Relaxed structures: Pm-3m Ti3AlN(110) on R-3c AlF3(11-20)

3 cells of Ti3AlN(110) on 2 of AlF3(11-20), with [1-11] along [2-201]; the film is strained by +1.2% and −4.7% in the plane and +2.1% along its normal. The learned potential PET-MAD placed the film on the substrate, for up to three pairs of terminations. DFT then relaxed up to 6 Å on each side of the interface, with the rest of the substrate held and the rest of the film rigid, and the same atoms of each slab alone.

The interface (44 Al, 96 F, 12 N and 36 Ti atoms), relaxed in r2SCAN+rVV10:
188
Lattice="0.3954 6.9142 0 -9.9938 0 0 0 0 44.8" pbc="T T F"
F -6.765 2.94 6.667
F -1.768 2.94 6.667
F -8.382 0.502 6.845
F -3.385 0.502 6.845
F -7.168 5.192 7.705
F -2.171 5.192 7.705
Al -7.265 3.441 8.145
Al -2.268 3.441 8.145
Al -7.545 0.018 8.181
Al -2.548 0.018 8.181
F -7.348 1.727 8.788
F -2.352 1.727 8.788
F -8.813 3.756 8.964
F -3.816 3.756 8.964
F -5.569 6.61 8.967
F -0.572 6.61 8.967
F -6.228 3.814 9.524
F -1.231 3.814 9.524
F -8.137 6.534 9.587
F -3.14 6.534 9.587
F -9.879 1.722 10.027
F -4.882 1.722 10.027
Al -5.02 0.002 10.496
Al -0.023 0.002 10.496
Al -9.772 3.446 10.486
Al -4.775 3.446 10.486
F -4.708 5.179 10.96
F 0.289 5.179 10.96
F -6.51 0.338 11.428
F -1.513 0.338 11.428
F -8.286 3.12 11.428
F -3.289 3.12 11.428
F -5.803 3.111 11.937
F -0.806 3.111 11.937
F -9.002 0.34 11.957
F -4.005 0.34 11.957
F -7.199 5.186 12.413
F -2.202 5.186 12.413
Al -7.495 0 12.897
Al -2.498 0 12.897
Al -7.298 3.457 12.897
Al -2.301 3.457 12.897
F -7.396 1.729 13.382
F -2.4 1.729 13.382
F -8.779 3.806 13.854
F -3.782 3.806 13.854
F -5.618 6.565 13.854
F -0.621 6.565 13.854
F -6.281 3.806 14.338
F -1.284 3.806 14.338
F -8.117 6.565 14.338
F -3.12 6.565 14.338
F -4.898 1.729 14.811
F 0.099 1.729 14.811
Al -4.997 0 15.295
Al 0 0 15.295
Al -4.799 3.457 15.295
Al 0.198 3.457 15.295
F -4.7 5.186 15.78
F 0.297 5.186 15.78
F -6.479 0.349 16.252
F -1.482 0.349 16.252
F -8.314 3.108 16.252
F -3.318 3.108 16.252
F -8.977 0.349 16.736
F -3.98 0.349 16.736
F -5.816 3.108 16.736
F -0.819 3.108 16.736
F -7.199 5.186 17.208
F -2.202 5.186 17.208
Al -7.495 0 17.693
Al -2.498 0 17.693
Al -7.298 3.457 17.693
Al -2.301 3.457 17.693
F -7.396 1.729 18.177
F -2.4 1.729 18.177
F -8.779 3.806 18.649
F -3.782 3.806 18.649
F -5.618 6.565 18.649
F -0.621 6.565 18.649
F -6.281 3.806 19.134
F -1.284 3.806 19.134
F -8.117 6.565 19.134
F -3.12 6.565 19.134
F -4.898 1.729 19.606
F 0.099 1.729 19.606
Al -4.997 0 20.09
Al 0 0 20.09
Al -4.799 3.457 20.09
Al 0.198 3.457 20.09
F -9.69 5.187 20.578
F -4.702 5.183 20.578
F -6.485 0.352 21.038
F -3.311 3.095 20.999
F -1.465 0.34 21.08
F -8.303 3.119 21.069
F -8.978 0.339 21.528
F -5.775 3.072 21.54
F -0.838 3.133 21.538
F -3.978 0.335 21.561
F -7.13 5.169 22.012
F -2.225 5.207 22.009
Al -7.214 3.442 22.501
Al -2.393 3.471 22.459
Al -7.117 6.911 22.473
Al -2.466 0.006 22.551
F -7.403 1.723 22.968
F -2.426 1.751 22.973
F -8.69 3.844 23.446
F -3.865 3.816 23.414
F -5.633 6.604 23.438
F -0.628 6.596 23.559
F -1.368 3.867 23.869
F -8.098 6.545 23.916
F -6.271 3.721 24.018
F -3.096 6.56 24.028
F 0.059 1.776 24.248
F -4.734 1.706 24.41
Al 0.109 3.489 24.623
Al -5.037 0.028 24.836
Al -9.861 0.031 25.073
Al -4.742 3.431 25.06
F 0.244 5.127 25.285
F -4.753 5.289 25.385
F -2.984 3.578 25.688
F -1.46 0.394 26.022
F -6.271 0.53 26.037
F -9.622 3.003 26.262
Ti -3.586 3.898 27.538
Ti -7.412 6.666 27.475
Ti -0.121 1.402 27.58
Ti -5.588 1.907 27.694
Ti -1.847 6.429 27.781
Ti -8.762 4.047 27.878
N -4.561 3.034 29.049
N -7.726 5.411 29.022
Al -4.307 6.483 29.013
N -1.3 0.746 29.069
Al -1.193 4.157 29.091
Ti -6.136 4.251 29.061
Al -7.875 1.913 29.157
Ti -2.926 1.877 29.174
Ti -9.45 6.309 29.351
Ti -0.336 1.894 30.519
Ti -3.616 4.236 30.513
Ti -6.775 6.551 30.511
Ti -5.402 1.953 30.605
Ti -1.846 6.582 30.628
Ti -8.462 4.199 30.651
N -6.302 0.743 32.042
Al -2.912 1.926 32.045
N -9.504 3.05 32.04
Al -6.078 4.227 32.036
Ti -1.087 4.235 32
N -2.721 5.342 32.038
Ti -4.301 6.522 32.047
Ti -7.902 1.888 32.092
Al -9.309 6.515 32.075
Ti -5.418 1.887 33.536
Ti -0.428 1.889 33.53
Ti -8.618 4.192 33.536
Ti -3.628 4.194 33.53
Ti -6.827 6.498 33.53
Ti -1.823 6.496 33.536
N -1.323 0.741 35.019
Al -7.918 1.89 35.007
Ti -2.927 1.888 34.965
N -4.522 3.045 35.019
Ti -6.126 4.193 34.965
Al -1.124 4.195 35.007
N -7.722 5.35 35.019
Ti -9.326 6.498 34.965
Al -4.323 6.499 35.007
Ti -5.384 1.909 36.549
Ti -8.584 4.214 36.549
Ti -1.789 6.519 36.549
Ti -0.464 1.867 36.552
Ti -3.664 4.172 36.552
Ti -6.863 6.476 36.552
Al -2.925 1.889 37.833
Al -6.125 4.194 37.833
Al -9.324 6.499 37.833
N -6.316 0.735 37.862
N -9.515 3.039 37.862
N -2.721 5.344 37.862
Ti -7.921 1.885 38.132
Ti -1.127 4.19 38.132
Ti -4.326 6.494 38.132

The strained slab of Pm-3m Ti3AlN(110) alone (12 Al, 12 N and 36 Ti atoms), relaxed in r2SCAN+rVV10:
60
Lattice="0.3954 6.9142 0 -9.9938 0 0 0 0 24" pbc="T T F"
Ti -5.366 1.928 6.79
Ti -0.356 1.866 6.788
Ti -8.566 4.233 6.79
Ti -3.556 4.171 6.788
Ti -6.755 6.475 6.788
Ti -1.772 6.538 6.79
Al -7.859 1.897 8.111
Al -1.065 4.201 8.111
Al -4.264 6.506 8.111
N -1.263 0.744 8.161
N -4.462 3.049 8.161
N -7.661 5.354 8.161
Ti -2.862 1.898 8.31
Ti -6.061 4.202 8.31
Ti -9.26 6.507 8.31
Ti -5.352 1.899 9.674
Ti -0.374 1.893 9.672
Ti -8.551 4.204 9.674
Ti -3.573 4.198 9.672
Ti -6.773 6.503 9.672
Ti -1.757 6.508 9.674
N -6.262 0.743 11.14
Ti -7.862 1.893 11.146
Al -2.865 1.894 11.142
N -9.461 3.048 11.14
Al -6.065 4.199 11.142
Ti -1.068 4.198 11.146
N -2.667 5.352 11.14
Al -9.264 6.504 11.142
Ti -4.268 6.503 11.146
Ti -5.363 1.89 12.633
Ti -0.373 1.892 12.627
Ti -8.562 4.195 12.633
Ti -3.573 4.197 12.627
Ti -6.772 6.502 12.627
Ti -1.768 6.5 12.633
N -1.268 0.744 14.116
Al -7.863 1.893 14.104
Ti -2.872 1.892 14.062
N -4.467 3.049 14.116
Ti -6.071 4.196 14.062
Al -1.069 4.198 14.104
N -7.667 5.354 14.116
Ti -9.27 6.501 14.062
Al -4.268 6.503 14.104
Ti -5.329 1.912 15.646
Ti -0.409 1.87 15.649
Ti -8.528 4.217 15.646
Ti -3.608 4.175 15.649
Ti -6.808 6.48 15.649
Ti -1.734 6.522 15.646
Al -2.87 1.893 16.93
Al -6.069 4.197 16.93
Al -9.269 6.502 16.93
N -6.261 0.738 16.959
N -9.46 3.043 16.959
N -2.666 5.347 16.959
Ti -7.866 1.888 17.229
Ti -1.072 4.193 17.229
Ti -4.271 6.498 17.229

The interface (44 Al, 96 F, 12 N and 36 Ti atoms), relaxed in r2SCAN+rVV10:
188
Lattice="0.3954 6.9142 0 -9.9938 0 0 0 0 46.08" pbc="T T F"
F -6.765 2.94 6.911
F -1.768 2.94 6.911
F -8.382 0.502 7.089
F -3.385 0.502 7.089
F -7.168 5.192 7.949
F -2.171 5.192 7.949
Al -7.545 0.018 8.425
Al -2.548 0.018 8.425
Al -7.265 3.441 8.389
Al -2.268 3.441 8.389
F -7.348 1.727 9.031
F -2.352 1.727 9.031
F -8.813 3.756 9.208
F -3.816 3.756 9.208
F -5.569 6.61 9.21
F -0.572 6.61 9.21
F -6.228 3.814 9.768
F -1.231 3.814 9.768
F -8.137 6.534 9.831
F -3.14 6.534 9.831
F -9.879 1.722 10.27
F -4.882 1.722 10.27
Al -5.02 0.002 10.739
Al -0.023 0.002 10.739
Al -9.772 3.446 10.73
Al -4.775 3.446 10.73
F -4.708 5.179 11.204
F 0.289 5.179 11.204
F -6.51 0.338 11.672
F -1.513 0.338 11.672
F -8.286 3.12 11.672
F -3.289 3.12 11.672
F -9.002 0.34 12.201
F -4.005 0.34 12.201
F -5.803 3.111 12.18
F -0.806 3.111 12.18
F -7.199 5.186 12.657
F -2.202 5.186 12.657
Al -7.495 0 13.141
Al -2.498 0 13.141
Al -7.298 3.457 13.141
Al -2.301 3.457 13.141
F -7.396 1.729 13.626
F -2.4 1.729 13.626
F -8.779 3.806 14.098
F -3.782 3.806 14.098
F -5.618 6.565 14.098
F -0.621 6.565 14.098
F -6.281 3.806 14.582
F -1.284 3.806 14.582
F -8.117 6.565 14.582
F -3.12 6.565 14.582
F -4.898 1.729 15.054
F 0.099 1.729 15.054
Al -4.997 0 15.539
Al 0 0 15.539
Al -4.799 3.457 15.539
Al 0.198 3.457 15.539
F -4.7 5.186 16.023
F 0.297 5.186 16.023
F -6.479 0.349 16.495
F -1.482 0.349 16.495
F -8.314 3.108 16.495
F -3.318 3.108 16.495
F -8.977 0.349 16.98
F -3.98 0.349 16.98
F -5.816 3.108 16.98
F -0.819 3.108 16.98
F -7.199 5.186 17.452
F -2.202 5.186 17.452
Al -7.495 0 17.936
Al -2.498 0 17.936
Al -7.298 3.457 17.936
Al -2.301 3.457 17.936
F -7.396 1.729 18.421
F -2.4 1.729 18.421
F -8.779 3.806 18.893
F -3.782 3.806 18.893
F -5.618 6.565 18.893
F -0.621 6.565 18.893
F -6.281 3.806 19.377
F -1.284 3.806 19.377
F -8.117 6.565 19.377
F -3.12 6.565 19.377
F -4.898 1.729 19.849
F 0.099 1.729 19.849
Al -4.997 0 20.334
Al 0 0 20.334
Al -4.799 3.457 20.334
Al 0.198 3.457 20.334
F -4.68 5.187 20.814
F 0.292 5.187 20.823
F -6.487 0.315 21.279
F -1.512 0.351 21.255
F -8.309 3.104 21.263
F -3.32 3.105 21.332
F -8.982 0.353 21.786
F -3.999 0.35 21.792
F -0.794 3.092 21.782
F -5.837 3.168 21.789
F -2.19 5.167 22.244
F -7.279 5.187 22.333
Al -7.479 0.004 22.742
Al -2.12 6.903 22.706
Al -7.384 3.443 22.757
Al -2.23 3.441 22.762
F -7.326 1.715 23.171
F -2.346 1.703 23.231
F -0.584 6.534 23.569
F -8.857 3.678 23.698
F -3.692 3.814 23.743
F -5.604 6.512 23.689
F -6.339 3.755 24.211
F -3.064 6.515 24.206
F -8.065 6.74 24.237
F -1.266 3.79 24.258
F -4.774 1.686 24.447
F 0.049 1.697 24.947
Al -4.835 3.402 24.984
Al 0.333 6.877 25
Al -4.579 6.858 25.135
Al 0.15 3.477 25.437
F -9.357 5.248 25.509
F -4.759 5.101 25.574
F -8.129 3.119 25.991
F -1.392 0.061 26.105
F -6.252 0.608 26.11
F -4.554 2.829 26.557
Ti -1.608 6 27.797
Ti -5.249 1.331 27.864
Ti -8.329 3.56 27.905
Ti -0.992 3.47 28.664
N -2.538 4.668 28.938
N -6.173 0.064 29.012
N -9.358 2.39 29.05
Ti -4.178 5.79 29.012
Ti -7.775 1.201 29.249
Al -2.856 1.164 29.201
Al -9.229 5.779 29.179
Al -6.031 3.444 29.284
Ti -0.406 1.255 30.386
Ti -3.438 3.479 30.388
Ti -6.668 5.769 30.41
Ti -1.694 5.785 30.614
Ti -5.277 1.157 30.686
Ti -8.555 3.514 30.706
N -1.121 0.139 31.998
Al -7.728 1.255 32.041
N -4.299 2.456 32.004
Al -0.963 3.554 32.032
N -7.513 4.757 32.019
Al -4.132 5.835 31.996
Ti -9.12 5.912 32.028
Ti -2.732 1.269 32.081
Ti -5.925 3.562 32.075
Ti -5.189 1.296 33.507
Ti -0.192 1.296 33.508
Ti -8.389 3.601 33.507
Ti -3.391 3.601 33.508
Ti -6.59 5.905 33.508
Ti -1.594 5.906 33.507
N -6.099 0.154 34.981
Ti -7.718 1.282 34.959
Al -2.722 1.253 34.981
N -9.299 2.459 34.981
Al -5.921 3.557 34.981
Ti -0.924 3.587 34.959
N -2.505 4.764 34.981
Al -9.121 5.862 34.981
Ti -4.123 5.892 34.959
Ti -0.267 1.212 36.367
Ti -3.467 3.517 36.367
Ti -6.666 5.822 36.367
Ti -5.279 1.212 36.595
Ti -8.479 3.517 36.595
Ti -1.684 5.822 36.595
Al -7.792 1.19 37.797
Al -0.997 3.495 37.797
Al -4.197 5.8 37.797
Ti -2.764 1.202 37.913
Ti -5.963 3.507 37.913
Ti -9.162 5.812 37.913
N -1.138 0.089 38.012
N -4.338 2.393 38.012
N -7.537 4.698 38.012
Ti -0.156 1.331 39.08
Ti -3.356 3.636 39.08
Ti -6.555 5.941 39.08

The strained slab of Pm-3m Ti3AlN(110) alone (12 Al, 12 N and 36 Ti atoms), relaxed in r2SCAN+rVV10:
60
Lattice="0.3954 6.9142 0 -9.9938 0 0 0 0 25.6" pbc="T T F"
Ti -5.111 1.251 7.208
Ti -8.311 3.556 7.208
Ti -1.516 5.86 7.208
N -6.095 0.008 8.273
N -9.294 2.313 8.273
N -2.5 4.618 8.273
Ti -7.714 1.126 8.395
Ti -0.921 3.429 8.394
Ti -4.12 5.734 8.394
Al -2.753 1.106 8.483
Al -5.953 3.411 8.482
Al -9.153 5.716 8.482
Ti -0.22 1.143 9.707
Ti -3.42 3.448 9.707
Ti -6.619 5.753 9.707
Ti -5.223 1.135 9.94
Ti -8.423 3.441 9.94
Ti -1.628 5.745 9.94
N -1.042 0.087 11.303
Al -7.663 1.195 11.293
Ti -2.644 1.234 11.346
N -4.241 2.392 11.303
Ti -5.843 3.538 11.346
Al -0.869 3.499 11.293
N -7.441 4.697 11.303
Ti -9.043 5.843 11.346
Al -4.068 5.804 11.293
Ti -5.112 1.249 12.8
Ti -0.115 1.249 12.801
Ti -8.312 3.554 12.8
Ti -3.314 3.554 12.801
Ti -6.513 5.858 12.801
Ti -1.517 5.859 12.8
N -6.022 0.107 14.273
Ti -7.641 1.235 14.252
Al -2.645 1.206 14.274
N -9.222 2.412 14.273
Al -5.844 3.51 14.274
Ti -0.847 3.54 14.252
N -2.428 4.717 14.273
Al -9.044 5.815 14.274
Ti -4.046 5.845 14.252
Ti -0.19 1.165 15.66
Ti -3.39 3.47 15.66
Ti -6.589 5.775 15.66
Ti -5.202 1.165 15.888
Ti -8.402 3.47 15.888
Ti -1.607 5.775 15.888
Al -7.715 1.143 17.089
Al -0.92 3.448 17.089
Al -4.12 5.753 17.089
Ti -2.687 1.156 17.205
Ti -5.886 3.46 17.205
Ti -9.085 5.765 17.205
N -1.061 0.042 17.304
N -4.261 2.347 17.304
N -7.46 4.651 17.304
Ti -0.079 1.284 18.372
Ti -3.279 3.589 18.372
Ti -6.478 5.894 18.372

The interface (44 Al, 96 F, 12 N and 36 Ti atoms), relaxed in r2SCAN+rVV10:
188
Lattice="0.3954 6.9142 0 -9.9938 0 0 0 0 46.08" pbc="T T F"
F -6.765 2.94 7.13
F -1.768 2.94 7.13
F -8.382 0.502 7.309
F -3.385 0.502 7.309
F -7.168 5.192 8.169
F -2.171 5.192 8.169
Al -7.545 0.018 8.645
Al -2.548 0.018 8.645
Al -7.265 3.441 8.609
Al -2.268 3.441 8.609
F -7.348 1.727 9.251
F -2.352 1.727 9.251
F -8.813 3.756 9.428
F -3.816 3.756 9.428
F -5.569 6.61 9.43
F -0.572 6.61 9.43
F -6.228 3.814 9.988
F -1.231 3.814 9.988
F -8.137 6.534 10.051
F -3.14 6.534 10.051
F -9.879 1.722 10.49
F -4.882 1.722 10.49
Al -5.02 0.002 10.959
Al -0.023 0.002 10.959
Al -9.772 3.446 10.95
Al -4.775 3.446 10.95
F -4.708 5.179 11.424
F 0.289 5.179 11.424
F -6.51 0.338 11.892
F -1.513 0.338 11.892
F -8.286 3.12 11.892
F -3.289 3.12 11.892
F -9.002 0.34 12.421
F -4.005 0.34 12.421
F -5.803 3.111 12.4
F -0.806 3.111 12.4
F -7.199 5.186 12.877
F -2.202 5.186 12.877
Al -7.495 0 13.361
Al -2.498 0 13.361
Al -7.298 3.457 13.361
Al -2.301 3.457 13.361
F -7.396 1.729 13.846
F -2.4 1.729 13.846
F -8.779 3.806 14.318
F -3.782 3.806 14.318
F -5.618 6.565 14.318
F -0.621 6.565 14.318
F -6.281 3.806 14.802
F -1.284 3.806 14.802
F -8.117 6.565 14.802
F -3.12 6.565 14.802
F -4.898 1.729 15.274
F 0.099 1.729 15.274
Al -4.997 0 15.759
Al 0 0 15.759
Al -4.799 3.457 15.759
Al 0.198 3.457 15.759
F -4.7 5.186 16.243
F 0.297 5.186 16.243
F -6.479 0.349 16.715
F -1.482 0.349 16.715
F -8.314 3.108 16.715
F -3.318 3.108 16.715
F -8.977 0.349 17.2
F -3.98 0.349 17.2
F -5.816 3.108 17.2
F -0.819 3.108 17.2
F -7.199 5.186 17.672
F -2.202 5.186 17.672
Al -7.495 0 18.156
Al -2.498 0 18.156
Al -7.298 3.457 18.156
Al -2.301 3.457 18.156
F -7.396 1.729 18.641
F -2.4 1.729 18.641
F -8.779 3.806 19.113
F -3.782 3.806 19.113
F -5.618 6.565 19.113
F -0.621 6.565 19.113
F -6.281 3.806 19.597
F -1.284 3.806 19.597
F -8.117 6.565 19.597
F -3.12 6.565 19.597
F -4.898 1.729 20.069
F 0.099 1.729 20.069
Al -4.997 0 20.554
Al 0 0 20.554
Al -4.799 3.457 20.554
Al 0.198 3.457 20.554
F -4.699 5.18 21.035
F 0.293 5.183 21.043
F -1.472 0.365 21.499
F -8.283 3.093 21.456
F -3.295 3.124 21.5
F -6.492 0.297 21.556
F -3.944 0.323 21.994
F -9.023 0.369 22.007
F -5.797 3.148 22.023
F -0.776 3.091 22.014
F -7.299 5.175 22.53
F -2.125 5.186 22.461
Al -7.318 3.433 22.92
Al -2.25 3.466 22.941
Al -2.418 0.009 22.967
Al -7.235 6.911 23.033
F -7.396 1.728 23.41
F -2.397 1.752 23.42
F -8.842 3.7 23.812
F -3.743 3.825 23.877
F -5.745 6.456 23.924
F -0.623 6.653 24.003
F -3.111 6.528 24.349
F -4.923 1.676 24.55
F -6.368 3.751 24.455
F -1.314 3.833 24.454
F -8.181 6.757 24.529
Al -4.6 6.843 25.146
F -0.246 1.804 25.156
Al -4.815 3.399 25.182
Al -9.737 3.477 25.295
F -4.668 5.121 25.728
Al -0.244 0.051 25.809
F -9.662 5.127 25.813
F -8.386 3.133 26.337
F -1.547 6.568 26.332
F -5.588 0.513 26.599
F -4.256 2.748 26.627
Ti -1.335 5.911 28.301
Ti -4.914 1.3 28.435
Ti -8.101 3.527 28.369
Al -9.827 1.115 28.524
N -3.339 0.13 28.701
N -6.52 2.432 28.701
N 0.261 4.733 28.684
Al -3.091 3.601 28.817
Al -6.339 5.832 28.836
Ti -0.635 3.489 29.945
Ti -7.393 1.202 30.047
Ti -2.374 1.266 30.022
Ti -3.852 5.859 30.036
Ti -5.588 3.588 30.066
Ti -8.748 5.797 30.057
Ti -9.879 1.229 31.521
N -1.465 2.394 31.534
N -8.294 0.082 31.557
Al -4.894 1.251 31.56
Al -8.092 3.544 31.562
Ti -3.073 3.544 31.617
N -4.676 4.705 31.579
Al -1.298 5.839 31.55
Ti -6.295 5.848 31.668
Ti -2.372 1.233 33.04
Ti -7.402 1.264 33.045
Ti -0.571 3.55 33.027
Ti -5.577 3.543 33.064
Ti -8.811 5.859 33.051
Ti -3.773 5.863 33.052
N -3.287 0.094 34.539
Al -9.882 1.245 34.525
Ti -4.889 1.243 34.536
N -6.486 2.399 34.539
Ti -8.089 3.547 34.536
Al -3.087 3.55 34.525
N -9.686 4.704 34.539
Al -6.287 5.854 34.525
Ti -1.294 5.852 34.536
Ti -7.383 1.246 36.011
Ti -2.388 1.243 36.015
Ti -5.588 3.548 36.015
Ti -0.589 3.551 36.011
Ti -8.787 5.852 36.015
Ti -3.788 5.856 36.011
N -8.283 0.098 37.468
Ti -9.883 1.249 37.467
N -1.488 2.403 37.468
Ti -3.089 3.554 37.467
N -4.688 4.707 37.468
Ti -6.288 5.858 37.467
Al -4.882 1.247 37.553
Al -8.082 3.552 37.553
Al -1.287 5.857 37.553
Ti -7.396 1.196 38.922
Ti -2.366 1.298 38.92
Ti -0.602 3.501 38.922
Ti -5.565 3.603 38.92
Ti -3.801 5.806 38.922
Ti -8.765 5.908 38.92

The strained slab of Pm-3m Ti3AlN(110) alone (12 Al, 12 N and 36 Ti atoms), relaxed in r2SCAN+rVV10:
60
Lattice="0.3954 6.9142 0 -9.9938 0 0 0 0 24" pbc="T T F"
Ti -4.924 1.28 6.757
Ti -8.123 3.585 6.756
Ti -1.328 5.891 6.757
N -3.323 0.128 6.972
N -6.523 2.433 6.972
N 0.272 4.738 6.972
Al 0.073 1.281 7.081
Al -3.126 3.587 7.081
Al -6.325 5.891 7.081
Ti -7.449 1.268 8.341
Ti -2.4 1.296 8.339
Ti -5.598 3.6 8.339
Ti -0.654 3.573 8.341
Ti -8.796 5.903 8.339
Ti -3.854 5.878 8.341
Al -4.925 1.281 9.843
Al -8.124 3.585 9.843
Al -1.329 5.89 9.843
N -8.322 0.129 9.867
Ti 0.072 1.28 9.926
N -1.527 2.433 9.867
Ti -3.127 3.585 9.927
N -4.727 4.738 9.867
Ti -6.327 5.89 9.927
Ti -7.423 1.287 11.361
Ti -2.429 1.271 11.357
Ti -5.628 3.577 11.358
Ti -0.626 3.591 11.361
Ti -8.828 5.88 11.358
Ti -3.827 5.896 11.361
N -3.324 0.131 12.847
Al -9.919 1.282 12.833
Ti -4.927 1.28 12.844
N -6.524 2.436 12.847
Ti -8.127 3.585 12.844
Al -3.125 3.587 12.833
N 0.271 4.741 12.847
Al -6.324 5.892 12.833
Ti -1.332 5.889 12.844
Ti -7.421 1.284 14.32
Ti -2.426 1.28 14.323
Ti -5.625 3.585 14.323
Ti -0.626 3.588 14.32
Ti -8.825 5.89 14.323
Ti -3.826 5.893 14.32
N -8.32 0.135 15.777
Ti 0.073 1.286 15.776
N -1.526 2.44 15.777
Ti -3.126 3.591 15.776
N -4.726 4.745 15.777
Ti -6.326 5.896 15.776
Al -4.92 1.284 15.861
Al -8.119 3.589 15.861
Al -1.325 5.894 15.861
Ti -7.434 1.234 17.23
Ti -2.403 1.335 17.229
Ti -0.639 3.538 17.23
Ti -5.603 3.64 17.229
Ti -3.839 5.843 17.23
Ti -8.802 5.945 17.229
